Relaxed crystal structures

ScZr2B2N2 (R-3m), relaxed in r2SCAN:
{"group": "R-3m", "cell": {"a": 3.18, "c": 26.634}, "sites": [["Sc", "3a", 0, 0, 0], ["Zr", "6c", 0, 0, 0.434], ["B", "6c", 0, 0, 0.1647], ["N", "6c", 0, 0, 0.2849]]}

ScTi2B2N2 (R-3m), relaxed in r2SCAN:
{"group": "R-3m", "cell": {"a": 3.036, "c": 25.124}, "sites": [["Sc", "3a", 0, 0, 0], ["Ti", "6c", 0, 0, 0.4353], ["B", "6c", 0, 0, 0.1643], ["N", "6c", 0, 0, 0.2807]]}

Ti2AlB2N2 (R-3m), relaxed in r2SCAN:
{"group": "R-3m", "cell": {"a": 2.948, "c": 24.473}, "sites": [["Al", "3a", 0, 0, 0], ["Ti", "6c", 0, 0, 0.4338], ["B", "6c", 0, 0, 0.1645], ["N", "6c", 0, 0, 0.2872]]}

MgTiVB2N2 (R3m), relaxed in r2SCAN:
{"group": "R3m", "cell": {"a": 2.957, "c": 24.774}, "sites": [["Mg", "3a", 0, 0, 0], ["Ti", "3a", 0, 0, 0.4343], ["V", "3a", 0, 0, 0.5661], ["B", "3a", 0, 0, 0.1673], ["B", "3a", 0, 0, 0.8377], ["N", "3a", 0, 0, 0.7207], ["N", "3a", 0, 0, 0.2791]]}

MgTi5B4N4 (R-3m), relaxed in r2SCAN:
{"group": "R-3m", "cell": {"a": 2.995, "c": 49.692}, "sites": [["Mg", "3a", 0, 0, 0], ["Ti", "3b", 0, 0, 0.5], ["Ti", "6c", 0, 0, 0.7167], ["Ti", "6c", 0, 0, 0.7839], ["B", "6c", 0, 0, 0.0828], ["B", "6c", 0, 0, 0.4184], ["N", "6c", 0, 0, 0.3603], ["N", "6c", 0, 0, 0.1424]]}

ScTi2B2N2 (P63/mmc), relaxed in r2SCAN:
{"group": "P6_3/mmc", "cell": {"a": 3.034, "c": 16.767}, "sites": [["Sc", "2a", 0, 0, 0], ["Ti", "4f", "1/3", "2/3", 0.6527], ["B", "2b", 0, 0, 0.25], ["B", "2c", "1/3", "2/3", 0.25], ["N", "4f", "1/3", "2/3", 0.0788]]}

ScTi2B2N2 (R-3m), relaxed in r2SCAN:
{"group": "R-3m", "cell": {"a": 3.042, "c": 49.977}, "sites": [["Ti", "3a", 0, 0, 0], ["Ti", "3b", 0, 0, 0.5], ["Ti", "6c", 0, 0, 0.4354], ["Sc", "6c", 0, 0, 0.7181], ["B", "6c", 0, 0, 0.135], ["B", "6c", 0, 0, 0.8006], ["N", "6c", 0, 0, 0.3572], ["N", "6c", 0, 0, 0.077]]}

Sc4N3 (Pm-3m), relaxed in r2SCAN:
{"group": "Pm-3m", "cell": {"a": 4.503}, "sites": [["Sc", "1a", 0, 0, 0], ["Sc", "3c", 0, 0.5, 0.5], ["N", "3d", 0.5, 0, 0]]}

ScTi2B2N2 (P-3m1), relaxed in r2SCAN:
{"group": "P-3m1", "cell": {"a": 3.045, "c": 24.938}, "sites": [["Sc", "1a", 0, 0, 0], ["Sc", "2d", "1/3", "2/3", 0.2047], ["Ti", "2d", "1/3", "2/3", 0.8984], ["Ti", "2c", 0, 0, 0.3062], ["Ti", "2c", 0, 0, 0.4354], ["B", "2d", "1/3", "2/3", 0.3701], ["B", "2d", "1/3", "2/3", 0.6278], ["B", "2d", "1/3", "2/3", 0.4997], ["N", "2d", "1/3", "2/3", 0.0538], ["N", "2c", 0, 0, 0.1496], ["N", "2d", "1/3", "2/3", 0.744]]}

ScTi2B2N2 (P-6m2), relaxed in r2SCAN:
{"group": "P-6m2", "cell": {"a": 3.035, "c": 16.774}, "sites": [["Ti", "1a", 0, 0, 0], ["Ti", "1d", "1/3", "2/3", 0.5], ["Ti", "2h", "1/3", "2/3", 0.3068], ["Sc", "2i", "2/3", "1/3", 0.155], ["B", "2g", 0, 0, 0.4054], ["B", "2i", "2/3", "1/3", 0.4025], ["N", "2h", "1/3", "2/3", 0.0757], ["N", "2g", 0, 0, 0.2331]]}
